Ac2S2Te (P-3m1)

The starting structure is a guess, made by putting other elements into another crystal's structure, and relaxing or resizing it with learned potentials.

PBEsol: plane-wave DFT (VASP), gave the structure
HSE06: hybrid DFT (VASP), at the PBEsol geometry
PET-OMat-S: machine-learned potential, relaxed for itself

Computing times, on virtual CPUs of a shared Intel Xeon server
Method | k-points | One run
PBEsol (VASP) | 6×6×3 | 49 s on 1 CPU
r2SCAN (VASP) | 6×6×3 | 71 s on 2 CPUs
CAM-B3LYP (VASP) | 3×3×2 | 2.2 min on 2 CPUs
HSE06 (VASP) | 3×3×2 | 1.8 min on 2 CPUs
PET-OMat-S | n/a | under 1 s on 1 CPU
One run is the wall time to compute the 5-atom cell from scratch, at fixed geometry with those k-points, plus any analysis of its bands, orbitals and charges, which differs between methods.

Spin-orbit coupling is left out of the properties listed below, though the crystal holds Ac and Te. The formation energy's elemental references include the S8 molecule.

The crystal is trigonal (P-3m1). Its primitive cell in JSON:
{"lattice_angstrom": [[4.8453, 0.0, 0.0], [-2.4226, 4.1961, 0.0], [0.0, 0.0, 7.8868]], "species": ["S", "S", "Te", "Ac", "Ac"], "fractional": [[0.3333, 0.6667, 0.6376], [0.6667, 0.3333, 0.3624], [0.0, 0.0, 0.0], [0.3333, 0.6667, 0.2641], [0.6667, 0.3333, 0.7359]]}

Ac has 4 S at 2.90 to 2.95 and 3 Te at 3.49 Å.

Property | Method and value
Band gap (eV) | PBEsol gives 2.20, HSE06 gives 3.09
Formation energy (eV/atom) | PBEsol gives −2.053, PET-OMat-S gives −2.055
Volume per atom (Å³) | PBEsol gives 32.07, PET-OMat-S gives 33.58
Bulk modulus (GPa) | PET-OMat-S gives 49
Highest TO phonon at Γ (cm⁻¹) | PET-OMat-S gives 235

In PBEsol the gap is indirect; the valence edge is mainly S p and Te p; the conduction edge is mainly Ac d. CAM-B3LYP typically makes a semiconductor's gap 2.5 eV too wide. The hybrid CAM-B3LYP in the program VASP disagrees on the band gap, giving 5.81 eV.

At 0 K, r2SCAN in the program VASP finds no imaginary vibration at the zone centre.